Relaxed point defects in AlZnAsS (Cc)

Each is one defect in a periodic cell, named by the atoms that it adds and removes. Nearby atoms may have rearranged, and its site needn't be the most stable one. Unless it was free, the lattice is the bulk crystal's, which may come from another functional.

One S vacancy (Al12As12S11Zn12, charge +2), loosely relaxed in r2SCAN:
47
Lattice="3.8793 -7.8212 5.5295 -3.8793 -7.8212 -5.5295 7.8543 3.9106 -5.5679" pbc="T T T"
Al 2.044 -4.926 -8.333
Zn 5.926 -5.25 -8.018
Al 6.008 -0.569 -7.979
As 3.997 -8.772 -6.937
S 3.897 -4.957 -6.887
As 3.963 -0.984 -6.909
Al 7.471 -10.736 -5.928
Zn 0.449 -6.886 -5.85
Zn 7.836 -6.82 -5.55
Al 3.973 -6.849 -5.502
Zn 4.018 -2.95 -5.524
Zn 7.848 1.032 -5.503
S 1.976 -10.714 -4.174
S 5.884 -6.777 -4.159
As 5.953 -2.957 -4.153
S 1.994 -2.891 -4.174
S 5.865 1.026 -4.172
As 5.961 -10.755 -4.137
As 2.019 -6.871 -4.108
Zn 1.988 -12.732 -2.836
Al 2.03 -8.865 -2.781
Zn 5.913 -8.745 -2.814
Zn 2.036 -4.862 -2.795
Al 5.939 -4.9 -2.758
Al 2.035 -0.995 -2.822
Zn 5.932 -0.992 -2.801
S -0.044 -12.703 -1.459
As 3.933 -12.676 -1.439
S 3.922 -8.871 -1.408
As 0.095 -8.755 -1.367
As 3.965 -4.88 -1.395
S 7.845 -4.938 -1.403
S 3.912 -1.066 -1.439
As 0.058 -1.015 -1.444
S 0.071 -4.895 -1.309
Al 4.011 -10.742 -0.021
Zn 3.927 -6.859 -0.045
Al 0.038 -6.822 0.037
Al 7.841 -6.809 -0.01
Al 3.977 -2.922 -0.02
Zn 7.865 -2.922 -0.03
As 2.002 -10.804 1.312
As 5.876 -6.871 1.345
As 1.993 -2.911 1.34
S 1.938 -6.793 1.372
Zn 1.938 -8.805 2.702
Al 1.931 -4.879 2.7

One S vacancy (Al12As12S11Zn12, charge -2), relaxed in r2SCAN:
47
Lattice="3.8793 -7.8212 5.5295 -3.8793 -7.8212 -5.5295 7.8543 3.9106 -5.5679" pbc="T T T"
Al 2.131 -4.857 -8.34
Al 5.969 -1.544 -8.229
As 4.006 -8.742 -6.941
S 3.928 -4.938 -6.875
As 3.985 -0.955 -6.901
Zn -0.664 -6.746 -5.602
Al 3.808 -6.804 -5.518
Zn 3.928 -2.924 -5.534
As 6.285 -10.777 -4.274
As 1.699 -6.881 -4.27
S 2.035 -10.655 -4.242
As 5.939 -2.981 -4.177
S 1.911 -2.933 -4.178
S 5.916 1.044 -4.171
S 5.754 -6.803 -4.139
Zn 2.02 -12.649 -2.842
Zn 5.948 -8.881 -2.802
Al 1.968 -8.791 -2.794
Zn 1.933 -4.992 -2.782
Al 5.884 -4.921 -2.763
Al 1.994 -1.057 -2.809
Zn 5.922 -1.005 -2.8
Zn -1.793 -8.083 -2.75
S 0.016 -12.72 -1.484
As 4.002 -12.657 -1.491
S 3.894 -1.043 -1.472
S 3.886 -8.86 -1.409
S 7.816 -4.958 -1.406
As 3.905 -4.856 -1.388
As 0.087 -8.832 -1.305
S 0.028 -4.947 -1.254
Al 0.591 -14.647 -0.134
Zn 0.034 -10.832 0.025
Al 3.876 -10.783 -0.031
Zn 3.95 -6.831 -0.008
Al 7.884 -6.832 0.004
Zn 0.15 -2.887 0.015
Al 3.933 -2.853 -0.015
Zn 8.105 -2.896 -0.049
Al 0.106 -6.853 0.052
As 1.964 -11.108 1.443
As 5.911 -6.873 1.378
S 1.957 -6.75 1.451
As 2.05 -2.643 1.492
Zn 1.956 -9.006 2.718
Al 1.997 -4.741 2.749
As 3.903 -8.814 4.072

One S vacancy (Al12As12S11Zn12, charge +1, atomic moments summing to 0.3 μB), relaxed in r2SCAN:
47
Lattice="3.8793 -7.8212 5.5295 -3.8793 -7.8212 -5.5295 7.8543 3.9106 -5.5679" pbc="T T T"
Al 2.047 -4.91 -8.335
Al 5.934 -0.953 -8.289
Zn 5.915 -5.159 -8.106
As 4.001 -8.764 -6.938
S 3.896 -4.952 -6.89
As 3.966 -0.975 -6.931
Zn 0.353 -6.867 -5.793
Al 3.982 -6.841 -5.507
Zn 3.971 -2.92 -5.532
As 5.96 -10.757 -4.161
S 1.973 -10.704 -4.176
S 5.881 -6.789 -4.151
As 5.937 -2.957 -4.173
S 1.961 -2.888 -4.16
S 5.878 1.032 -4.176
As 2.013 -6.864 -4.12
Zn 1.971 -12.729 -2.832
Al 2.012 -8.85 -2.779
Zn 5.893 -8.794 -2.782
Zn 1.981 -4.872 -2.767
Al 5.932 -4.901 -2.772
Al 2.02 -0.992 -2.803
Zn 5.94 -0.991 -2.81
S -0.014 -12.703 -1.419
As 3.929 -12.669 -1.446
S 3.891 -8.866 -1.393
As 0.07 -8.749 -1.367
S -0.014 -4.911 -1.368
As 3.952 -4.872 -1.404
S 7.839 -4.933 -1.41
S 3.919 -1.058 -1.433
As 0.078 -0.931 -1.393
Al -0.022 -14.584 -0.072
Zn 0.017 -10.726 0.022
Al 3.963 -10.742 -0.01
Al 0.038 -6.792 0.016
Zn 3.94 -6.843 -0.033
Al 7.875 -6.818 -0.036
Zn -0.004 -2.886 -0.009
Al 3.966 -2.918 -0.016
Zn 7.879 -2.918 -0.047
As 5.906 -6.874 1.335
As 1.975 -2.936 1.339
As 1.999 -10.779 1.368
S 1.938 -6.782 1.375
Al 1.969 -4.895 2.747
Zn 1.978 -8.786 2.754

One S vacancy (Al12As12S11Zn12, charge -1, atomic moments summing to 0.5 μB), relaxed in r2SCAN:
47
Lattice="3.8793 -7.8212 5.5295 -3.8793 -7.8212 -5.5295 7.8543 3.9106 -5.5679" pbc="T T T"
Al 2.091 -4.905 -8.313
As 0.076 -4.881 -6.965
As 4.005 -8.761 -6.932
S 3.939 -4.935 -6.913
As 4.007 -0.988 -6.936
Zn 7.85 -6.876 -5.553
Zn -0.504 -6.786 -5.466
Al 3.855 -6.802 -5.543
Zn 3.942 -2.94 -5.54
As 6.177 -10.797 -4.226
S 2.014 -10.67 -4.213
As 1.776 -6.875 -4.247
As 5.934 -2.965 -4.167
S 1.924 -2.92 -4.184
S 5.915 1.028 -4.175
S 5.778 -6.796 -4.148
Zn -1.786 -8.249 -2.877
Zn 2.013 -12.669 -2.841
Zn 5.937 -8.857 -2.803
Al 1.981 -8.796 -2.788
Zn 1.953 -4.966 -2.787
Al 5.897 -4.914 -2.767
Al 2.013 -1.041 -2.816
Zn 5.913 -0.997 -2.779
Al -1.863 -5.317 -2.741
S 0.025 -12.732 -1.433
S 3.891 -8.863 -1.41
S 7.83 -4.963 -1.419
As 3.917 -4.859 -1.395
As 0.056 -0.967 -1.439
S 3.883 -1.015 -1.428
As 0.06 -8.781 -1.335
S 0.013 -4.939 -1.304
Al 0.441 -14.648 -0.041
Al 3.889 -10.771 -0.029
Zn 3.957 -6.832 -0.014
Al 7.904 -6.847 -0.026
Zn 0.121 -2.885 0.004
Al 3.945 -2.87 -0.022
Zn 8.035 -2.923 -0.046
Al 0.088 -6.82 0.052
As 1.956 -11.011 1.413
As 5.929 -6.876 1.352
S 1.959 -6.746 1.434
As 2.041 -2.721 1.458
Zn 1.971 -8.935 2.727
Al 2.002 -4.782 2.777

One S vacancy (Al12As12S11Zn12, charge -3, atomic moments summing to 0.4 μB), loosely relaxed in r2SCAN:
47
Lattice="3.8793 -7.8212 5.5295 -3.8793 -7.8212 -5.5295 7.8543 3.9106 -5.5679" pbc="T T T"
Al 2.087 -4.859 -8.328
As 3.996 -8.757 -6.957
As 0.122 -4.888 -6.952
S 3.92 -4.948 -6.897
As 4 -0.97 -6.947
Zn 3.924 -2.932 -5.571
Al 3.854 -6.806 -5.533
Zn -0.623 -6.783 -5.408
As 6.134 -10.789 -4.276
S 1.992 -10.667 -4.213
As 1.802 -6.88 -4.247
S 5.805 -6.8 -4.168
As 5.943 -2.985 -4.213
S 1.919 -2.908 -4.15
S 5.894 1.044 -4.184
Zn -1.689 -8.123 -2.869
Al -2.035 -5.587 -2.947
Zn 2.029 -12.668 -2.786
Zn 5.936 -8.894 -2.799
Al 2.004 -8.786 -2.783
Zn 1.916 -4.985 -2.754
Al 5.901 -4.924 -2.796
Al 1.998 -1.028 -2.769
Zn 5.919 -1.014 -2.827
S 0.004 -12.691 -1.464
S 3.92 -1.059 -1.471
S 3.902 -8.861 -1.388
S 7.81 -4.968 -1.426
As 3.927 -4.859 -1.402
As 0.117 -8.812 -1.315
S -0.025 -4.939 -1.319
Zn 0.081 -10.795 0.027
Al 3.9 -10.789 -0.022
Al 7.876 -6.855 -0.024
Al 0.105 -6.808 0.003
Zn 3.951 -6.824 -0.001
Zn 0.123 -2.892 -0.037
Al 3.924 -2.864 -0.021
Zn 7.981 -2.915 -0.034
Al 0.568 -14.502 0.098
As 5.92 -6.865 1.38
S 1.953 -6.734 1.43
As 1.998 -11.083 1.452
As 2.023 -2.676 1.465
Zn 2.023 -9.014 2.781
Al 2.002 -4.751 2.751
As 3.944 -8.697 4.168

One As vacancy (Al12As11S12Zn12, charge +3), relaxed in r2SCAN:
47
Lattice="3.8793 -7.8212 5.5295 -3.8793 -7.8212 -5.5295 7.8543 3.9106 -5.5679" pbc="T T T"
Al 2.07 -4.949 -8.361
S 3.965 -4.876 -6.959
As 3.952 -8.805 -6.925
As 0.168 -4.857 -6.892
Zn -0.399 -6.866 -5.855
Al 4.538 -6.774 -5.935
Zn 4.033 -2.866 -5.56
As 5.935 -10.794 -4.166
S 1.978 -10.736 -4.179
S -1.98 -6.798 -4.162
S 5.893 -6.782 -4.151
S 2.014 -2.873 -4.164
As 5.96 -2.918 -4.174
S 5.874 1.023 -4.199
Zn -1.926 -8.819 -2.89
Zn 5.934 -8.849 -2.809
Al -1.935 -4.891 -2.788
Al 5.955 -4.857 -2.8
Al 2.016 -0.977 -2.785
Zn 5.912 -0.93 -2.838
Zn 2.034 -12.77 -2.742
Zn 1.95 -4.434 -2.451
Al 1.988 -9.363 -2.41
S -0.008 -12.756 -1.391
S 3.924 -8.888 -1.374
As 7.86 -8.757 -1.423
As -0.023 -8.722 -1.425
S -0.04 -4.947 -1.404
As 3.982 -4.941 -1.415
S 7.82 -4.918 -1.415
S 3.93 -1.062 -1.387
As 0.059 -0.957 -1.408
Al -0.006 -14.651 -0.025
Zn 0.056 -10.75 -0.032
Zn 3.921 -6.851 0.043
Al 0.072 -6.795 0.032
Al 7.86 -6.802 -0.048
Al 3.923 -2.967 0.001
Zn 7.904 -2.964 -0.019
Zn -0.004 -2.897 -0.012
Al 3.976 -10.751 0.064
As 1.984 -10.756 1.373
As 5.918 -6.858 1.36
S 1.942 -6.811 1.385
As 1.96 -3.003 1.36
Zn 1.963 -8.805 2.775
Al 1.974 -4.943 2.766

One As vacancy (Al12As11S12Zn12, charge -3), loosely relaxed in r2SCAN:
47
Lattice="3.8793 -7.8212 5.5295 -3.8793 -7.8212 -5.5295 7.8543 3.9106 -5.5679" pbc="T T T"
Al 2.038 -4.939 -8.22
Zn 5.942 -4.924 -8.19
As 4 -1.007 -6.897
S 3.869 -5.103 -6.791
As 0.083 -4.926 -6.828
Al 7.85 -10.689 -5.549
Zn 3.962 -3.018 -5.527
Zn 7.878 1.029 -5.524
Zn 0.173 -6.931 -5.372
Al 3.806 -7.125 -5.221
S 1.978 -10.644 -4.21
S 5.973 -6.833 -4.201
As 5.975 -3.026 -4.188
As 5.894 -10.822 -4.148
S -2.076 -6.781 -4.096
S 1.979 -2.965 -4.121
S 5.874 1.01 -4.12
Al 1.734 -7.548 -3.665
Zn 2.087 -12.593 -2.821
Al 5.924 -4.99 -2.797
Al -1.933 -4.896 -2.761
Al 2.02 -1.059 -2.816
Zn 5.939 -1.076 -2.768
Zn 5.873 -8.848 -2.723
Zn 1.949 -5.335 -2.706
As 0.273 -8.618 -1.644
S 3.882 -1.118 -1.493
S -0.01 -12.733 -1.407
S 3.966 -8.865 -1.352
S 7.836 -5.013 -1.421
As 3.973 -4.892 -1.405
As 7.924 -1.023 -1.417
As 0.062 -0.926 -1.381
S -0.109 -4.857 -1.292
Zn 0.134 -10.572 -0.171
Zn 4.048 -6.912 -0.088
Al 0.041 -6.836 -0.07
Al 4.034 -10.69 -0.028
Al 7.864 -6.864 0.012
Zn 7.787 -2.985 -0.014
Al 4.032 -2.932 -0.02
As 2.021 -10.772 1.335
S 1.954 -6.796 1.336
As 5.926 -6.841 1.424
As 2.027 -2.92 1.379
Zn 1.996 -8.82 2.729
Al 1.988 -4.917 2.725

One As vacancy (Al12As11S12Zn12, charge +1), relaxed in r2SCAN:
47
Lattice="3.8793 -7.8212 5.5295 -3.8793 -7.8212 -5.5295 7.8543 3.9106 -5.5679" pbc="T T T"
Al 2.12 -4.979 -8.266
Zn 5.938 -4.998 -8.217
As 3.985 -8.843 -6.873
As 0.131 -4.857 -6.904
As 4.028 -1.011 -6.927
S 3.884 -5.136 -6.749
Zn -0.388 -6.855 -5.795
Al 7.844 -10.721 -5.565
Zn 4.034 -3.025 -5.611
Zn 7.863 1.021 -5.546
Al 3.801 -7.098 -5.207
S 1.993 -10.671 -4.194
S 5.904 -6.816 -4.2
As 5.974 -2.988 -4.205
S 1.974 -2.841 -4.202
As 5.934 -10.832 -4.125
S -1.997 -6.825 -4.116
S 5.887 0.989 -4.15
Al 2.248 -8.556 -3.104
Zn 2.024 -12.682 -2.79
Zn 5.981 -8.812 -2.805
Al -1.919 -4.88 -2.804
Al 5.97 -4.948 -2.829
Al 1.999 -0.96 -2.788
Zn 5.971 -1.04 -2.798
Al 9.818 -0.998 -2.761
Zn 1.963 -4.464 -2.533
As 0.229 -8.643 -1.599
S 3.949 -8.826 -1.452
S 0.005 -12.742 -1.387
S 7.833 -5.002 -1.42
S -0.024 -4.912 -1.416
As 3.987 -4.909 -1.428
S 3.911 -1.061 -1.386
As 0.047 -0.945 -1.391
Zn 0.099 -10.637 -0.168
Al 3.921 -10.684 -0.035
Zn 3.927 -6.871 -0.02
Al 7.884 -6.867 -0.02
Al 0.082 -6.829 -0.036
Al 3.955 -2.952 0.026
Zn 7.881 -3.031 -0.038
As 1.968 -10.742 1.341
S 1.938 -6.774 1.385
As 5.908 -6.833 1.352
As 1.974 -2.974 1.392
Zn 1.976 -8.792 2.744

One As vacancy (Al12As11S12Zn12, charge -1), relaxed in r2SCAN:
47
Lattice="3.8793 -7.8212 5.5295 -3.8793 -7.8212 -5.5295 7.8543 3.9106 -5.5679" pbc="T T T"
Al 2.034 -4.839 -8.341
S 3.943 -4.855 -7.012
As 0.135 -4.874 -6.844
Al 3.729 -6.773 -5.692
Zn 1.212 -6.72 -5.655
Zn 3.891 -2.859 -5.558
Al 7.83 -2.944 -5.562
Zn 7.778 -6.905 -5.525
As 5.92 -10.731 -4.219
S -1.923 -6.767 -4.154
S 5.64 -6.793 -4.201
As 5.875 -2.965 -4.193
S 5.882 1.061 -4.193
S 1.939 -10.527 -4.136
S 1.969 -2.847 -4.134
Zn 5.859 -8.784 -2.795
Zn -1.924 -8.746 -2.83
Al -1.918 -4.936 -2.772
Al 5.847 -4.927 -2.807
Al 2.063 -0.98 -2.763
Zn 5.916 -1.004 -2.827
Zn 2.055 -12.65 -2.737
Al 1.935 -8.597 -2.632
Zn 2.042 -6.071 -2.649
As 3.865 -4.879 -1.473
As 7.887 -0.951 -1.466
S 0.002 -12.78 -1.393
As 7.841 -8.728 -1.434
S 0.005 -5.034 -1.431
S 7.768 -4.91 -1.431
As 0.066 -0.954 -1.402
S 3.976 -0.977 -1.359
As -0.054 -8.854 -1.324
S 3.899 -8.852 -1.349
Zn 0.064 -2.966 -0.076
Al 3.931 -2.892 -0.052
Al 0.084 -14.658 0.025
Zn 3.995 -6.799 -0.015
Al 7.861 -6.783 -0.03
Zn 7.81 -2.875 -0.034
Al 3.984 -10.71 0.055
As 1.945 -10.778 1.38
S 1.915 -6.792 1.354
As 5.929 -6.8 1.403
As 1.988 -2.947 1.362
Al 2.005 -4.914 2.739
Zn 1.969 -8.805 2.756

One As vacancy (Al12As11S12Zn12, charge +2, atomic moments summing to 0.3 μB), relaxed in r2SCAN:
47
Lattice="3.8793 -7.8212 5.5295 -3.8793 -7.8212 -5.5295 7.8543 3.9106 -5.5679" pbc="T T T"
Al 2.091 -4.955 -8.322
S 3.948 -4.976 -6.875
As 0.153 -4.875 -6.899
As 4.005 -0.97 -6.946
Zn -0.349 -6.873 -5.796
Al 4.183 -6.879 -5.624
Zn 4.018 -2.915 -5.56
As 5.928 -10.803 -4.15
S 1.976 -10.73 -4.18
S 5.925 -6.797 -4.174
As 5.962 -2.951 -4.184
S 1.98 -2.861 -4.187
S 5.879 1.011 -4.174
S -1.982 -6.809 -4.14
Zn 2.025 -12.737 -2.758
Al 2.094 -8.868 -2.81
Zn -1.896 -8.84 -2.783
Zn 5.941 -8.832 -2.79
Al -1.917 -4.889 -2.789
Al 5.96 -4.898 -2.806
Al 2.006 -0.974 -2.784
Zn 5.919 -0.975 -2.823
Zn 1.957 -4.484 -2.526
As 0.102 -8.708 -1.476
S 0 -12.757 -1.381
S 3.933 -8.852 -1.41
S 7.826 -4.962 -1.417
S -0.022 -4.929 -1.405
As 3.975 -4.943 -1.427
S 3.92 -1.07 -1.384
As 0.052 -0.959 -1.396
As 7.832 -1.021 -1.38
Zn 0.097 -10.719 -0.089
Al -0.006 -14.651 -0.009
Al 3.937 -10.726 -0.002
Zn 3.917 -6.87 0.023
Al 0.07 -6.812 -0.001
Al 7.869 -6.837 -0.035
Al 3.937 -2.976 0.005
Zn 7.869 -3.004 -0.016
Zn 0.011 -2.896 0.012
As 1.987 -10.755 1.367
As 5.912 -6.852 1.358
S 1.93 -6.791 1.395
As 1.974 -2.982 1.382
Zn 1.97 -8.801 2.761
Al 1.977 -4.919 2.79

One As vacancy (Al12As11S12Zn12, charge -2, atomic moments summing to 0.5 μB), loosely relaxed in r2SCAN:
47
Lattice="3.8793 -7.8212 5.5295 -3.8793 -7.8212 -5.5295 7.8543 3.9106 -5.5679" pbc="T T T"
Al 2.022 -4.836 -8.325
Al 5.936 -1 -8.282
S 3.968 -4.794 -7.055
As 3.94 -8.632 -6.888
As 0.119 -4.899 -6.845
Al 7.839 -2.901 -5.568
Zn 7.878 -6.855 -5.516
Zn 0.999 -6.767 -5.472
Al 3.818 -6.576 -5.549
Zn 3.931 -2.83 -5.523
As 5.891 -10.725 -4.207
S 1.877 -10.628 -4.173
S 5.862 -6.791 -4.187
As 5.908 -2.963 -4.15
S 5.853 1.069 -4.171
S -1.949 -6.725 -4.14
S 1.991 -2.856 -4.132
Zn 2.546 -6.378 -3.41
Zn -1.883 -8.73 -2.855
Zn 5.844 -8.784 -2.771
Al 5.874 -4.943 -2.776
Al 2.029 -1 -2.77
Zn 5.895 -0.994 -2.783
Al 9.791 -0.953 -2.771
Zn 2.023 -12.67 -2.728
Al 1.929 -8.644 -2.722
As 3.786 -5 -1.59
S -0.029 -12.756 -1.367
As 7.822 -8.703 -1.406
S -0.048 -4.988 -1.377
S 7.773 -4.871 -1.383
S 3.918 -1.042 -1.38
As 0.049 -0.944 -1.37
S 3.886 -8.91 -1.332
As -0.021 -8.816 -1.333
Zn 0.018 -2.988 -0.069
Al 3.883 -3.004 -0.132
Al 0.061 -14.635 0.045
Zn 3.959 -6.834 -0.046
Al 7.831 -6.761 -0.004
Zn 7.768 -2.804 -0.002
Al 4.014 -10.739 0.069
As 2 -10.77 1.414
S 1.887 -6.759 1.411
As 5.88 -6.814 1.404
As 1.973 -2.946 1.35
Zn 1.959 -8.785 2.774

One As vacancy (Al12As11S12Zn12, charge -4, atomic moments summing to 0.4 μB), loosely relaxed in r2SCAN:
47
Lattice="3.8793 -7.8212 5.5295 -3.8793 -7.8212 -5.5295 7.8543 3.9106 -5.5679" pbc="T T T"
Al 2.06 -4.87 -8.251
Zn 5.924 -4.824 -8.314
S 3.951 -4.894 -6.999
As 3.944 -8.664 -6.869
As 0.139 -4.979 -6.794
Zn 3.983 -2.964 -5.611
Al 7.865 -10.705 -5.524
Al 3.51 -7.032 -4.943
Zn 0.771 -6.692 -4.95
S 1.885 -10.75 -4.21
As 5.86 -10.781 -4.189
S 5.935 -6.819 -4.176
As 5.952 -3.005 -4.19
S 1.995 -2.868 -4.187
S 5.854 1.044 -4.15
S -2.008 -6.725 -4.137
Al 1.929 -8.371 -3.385
Zn 2.313 -5.399 -3.409
Zn 5.865 -8.801 -2.771
Al 5.911 -4.984 -2.801
Al -1.915 -4.889 -2.753
Zn 5.906 -1.063 -2.751
Al 2.042 -1.049 -2.786
Al 9.763 -0.963 -2.765
Zn 2.083 -12.702 -2.726
As 0.171 -8.722 -1.542
As 3.893 -4.959 -1.492
S -0.029 -12.756 -1.383
S 3.92 -8.885 -1.376
As 7.862 -8.753 -1.402
S -0.068 -4.927 -1.354
S 7.811 -4.943 -1.398
S 3.883 -1.13 -1.448
As 0.055 -0.935 -1.377
Zn 3.998 -6.908 -0.086
Al 0.028 -6.836 -0.067
Al 3.921 -3 -0.088
Al 4.016 -10.719 -0.037
Zn 0.054 -10.635 -0.049
Al 7.855 -6.818 0.003
Zn 0.006 -2.948 -0.009
Zn 7.755 -2.86 -0.039
As 2.021 -10.756 1.359
As 5.896 -6.859 1.401
S 1.913 -6.762 1.378
As 1.982 -2.934 1.376
Zn 1.982 -8.791 2.748

One Zn vacancy (Al12As12S12Zn11, charge -2), relaxed in r2SCAN:
47
Lattice="3.8793 -7.8212 5.5295 -3.8793 -7.8212 -5.5295 7.8543 3.9106 -5.5679" pbc="T T T"
Al 1.956 -4.878 -8.24
As 4.005 -8.753 -6.947
S 3.934 -4.946 -6.942
As 4.002 -0.937 -6.916
As 0.111 -5.049 -6.753
Zn 3.968 -2.941 -5.562
Al 3.91 -6.816 -5.494
As 1.832 -6.873 -4.352
As 5.921 -10.78 -4.177
S 1.949 -10.696 -4.174
S 5.888 -6.796 -4.184
As 5.955 -2.956 -4.188
S 1.954 -2.887 -4.181
S 5.872 1.045 -4.154
S -1.973 -6.779 -4.113
Al 2.039 -8.721 -2.873
Zn 2.04 -5.014 -2.879
Zn 5.919 -8.815 -2.782
Zn -1.906 -8.748 -2.794
Al -1.918 -4.936 -2.786
Al 5.918 -4.92 -2.799
Al 2.061 -1.029 -2.764
Zn 5.879 -1.003 -2.757
Zn 2.147 -12.69 -2.718
S 0.004 -12.761 -1.379
As 0.089 -8.778 -1.422
S 3.899 -8.835 -1.403
S -0.013 -4.937 -1.394
As 3.954 -4.883 -1.411
S 7.809 -4.933 -1.407
S 3.908 -1.054 -1.437
As 0.079 -0.942 -1.37
Al 3.962 -10.792 -0.096
Al 3.955 -2.877 -0.072
Zn 0.066 -10.73 -0.011
Al 0.049 -6.826 -0.028
Zn 3.976 -6.837 -0.018
Al 7.858 -6.809 0.01
Zn 0.04 -2.921 0.008
Zn 7.832 -2.888 -0.018
Al 0.074 -14.63 0.055
As 2.025 -10.769 1.375
As 5.905 -6.85 1.407
S 1.936 -6.786 1.382
As 2.019 -2.938 1.378
Zn 2.001 -8.814 2.77
Al 1.997 -4.895 2.774

One Zn vacancy (Al12As12S12Zn11, charge -1, atomic moments summing to 0.5 μB), relaxed in r2SCAN:
47
Lattice="3.8793 -7.8212 5.5295 -3.8793 -7.8212 -5.5295 7.8543 3.9106 -5.5679" pbc="T T T"
Al 2.06 -4.921 -8.271
S 3.987 -4.909 -6.959
As 4.003 -8.773 -6.949
As 0.211 -5.014 -6.739
Al 3.958 -6.792 -5.582
Zn 3.993 -2.902 -5.559
As 1.878 -6.748 -4.37
As 5.901 -10.794 -4.154
S 5.858 -6.794 -4.19
As 5.959 -2.961 -4.182
S 1.972 -2.843 -4.168
S 5.882 1.029 -4.163
S 1.957 -10.734 -4.146
S -1.976 -6.763 -4.123
Al 1.946 -8.745 -2.914
Zn 5.907 -8.814 -2.787
Zn -1.888 -8.742 -2.825
Al -1.925 -4.927 -2.783
Zn 1.987 -4.905 -2.837
Al 5.92 -4.923 -2.799
Zn 5.883 -1.014 -2.763
Zn 2.096 -12.808 -2.652
Al 2.07 -1.012 -2.722
S 3.855 -8.862 -1.463
S 0.001 -12.774 -1.352
As 0.062 -8.764 -1.418
As 7.866 -8.747 -1.403
S -0.024 -4.93 -1.385
As 3.943 -4.918 -1.428
S 7.811 -4.931 -1.407
S 3.932 -1.088 -1.41
As 0.061 -0.946 -1.371
Al 3.949 -2.929 -0.058
Zn 0.045 -10.729 -0.021
Al 3.962 -10.743 -0.021
Zn 3.961 -6.871 -0.03
Al 0.051 -6.817 -0.018
Al 7.866 -6.806 -0.001
Zn 0.047 -2.919 0.004
Zn 7.832 -2.905 -0.014
Al 0.056 -14.656 0.07
As 1.993 -10.762 1.374
As 5.906 -6.879 1.388
S 1.941 -6.783 1.378
As 2.015 -2.951 1.382
Zn 1.992 -8.804 2.762
Al 2.002 -4.902 2.775

One Al vacancy (Al11As12S12Zn12, charge -3), relaxed in r2SCAN:
47
Lattice="3.8793 -7.8212 5.5295 -3.8793 -7.8212 -5.5295 7.8543 3.9106 -5.5679" pbc="T T T"
Al 1.972 -4.81 -8.392
S 3.902 -4.955 -6.96
As 4.009 -0.959 -6.957
As 4.004 -8.798 -6.944
As 0.056 -4.903 -6.927
Al 3.998 -6.824 -5.575
Zn 3.986 -2.946 -5.599
Zn -0.035 -6.806 -5.442
As 6.156 -10.821 -4.339
S 1.946 -10.69 -4.171
As 2.041 -6.87 -4.177
S 5.879 -6.819 -4.181
As 5.938 -2.954 -4.171
S 1.964 -2.908 -4.189
S 5.855 1.025 -4.168
S -1.927 -6.807 -4.086
Zn 5.928 -8.995 -2.86
Al 1.998 -8.823 -2.77
Zn -1.875 -8.733 -2.807
Al -1.869 -4.995 -2.795
Zn 2.005 -4.91 -2.775
Al 5.94 -4.942 -2.799
Zn 5.894 -0.97 -2.771
Zn 1.897 -12.73 -2.721
Al 1.866 -1.03 -2.719
S -0.041 -12.725 -1.452
S 3.883 -8.859 -1.38
S 7.806 -4.961 -1.422
S 0.001 -4.921 -1.36
As 3.977 -4.858 -1.391
S 3.865 -1.016 -1.403
As 0.061 -8.775 -1.349
Zn 0.057 -10.841 -0.103
Zn 0.051 -2.779 -0.126
Al 3.922 -10.768 -0.012
Al 0.066 -6.803 0.011
Zn 3.946 -6.83 0.013
Al 7.857 -6.829 -0.023
Al 3.924 -2.875 -0.004
Zn 7.961 -2.915 0.077
As 1.966 -10.811 1.379
As 5.911 -6.881 1.389
S 1.928 -6.772 1.389
As 1.949 -2.91 1.357
Zn 2.134 -8.893 2.814
Al 2.029 -4.848 2.772
As 3.935 -8.53 4.283

One Al vacancy (Al11As12S12Zn12, charge -2, atomic moments summing to 0.5 μB), relaxed in r2SCAN:
47
Lattice="3.8793 -7.8212 5.5295 -3.8793 -7.8212 -5.5295 7.8543 3.9106 -5.5679" pbc="T T T"
Al 2.018 -4.887 -8.381
As 4.01 -8.802 -6.953
S 3.924 -4.953 -6.959
As 4.01 -0.986 -6.964
As 0.087 -4.868 -6.936
Al 3.995 -6.828 -5.582
Zn 3.959 -2.947 -5.563
Zn 7.846 1.051 -5.572
Zn -0.011 -6.774 -5.439
As 6.164 -10.934 -4.418
S 1.974 -10.672 -4.183
As 2.05 -6.839 -4.173
S 5.893 -6.831 -4.209
As 5.93 -2.977 -4.171
S 5.822 0.966 -4.15
S -1.912 -6.778 -4.095
S 1.931 -2.833 -4.112
Zn 6.044 -8.986 -2.982
Al 2.031 -8.801 -2.778
Zn -1.839 -8.707 -2.81
Al -1.852 -4.975 -2.786
Al 5.909 -4.963 -2.809
Zn 1.996 -4.879 -2.774
Zn 5.885 -1.018 -2.752
Zn 1.919 -12.679 -2.721
Al 1.876 -0.93 -2.649
S -0.016 -12.735 -1.444
S 3.957 -8.873 -1.447
As 0.092 -8.771 -1.356
S 7.765 -4.987 -1.42
As 3.963 -4.858 -1.39
S 3.857 -0.999 -1.372
S 0.004 -4.91 -1.342
Zn 0.072 -10.836 -0.105
Al 3.944 -10.73 -0.012
Al 7.821 -6.863 -0.019
Al 0.061 -6.809 0.013
Zn 3.946 -6.85 -0.024
Al 3.933 -2.882 0.002
Zn 7.94 -2.941 0.009
As 1.983 -10.782 1.386
S 1.931 -6.765 1.389
As 5.879 -6.847 1.406
As 1.961 -2.898 1.369
Zn 1.984 -8.824 2.781
Al 2.048 -4.841 2.781
As 3.786 -8.632 4.309
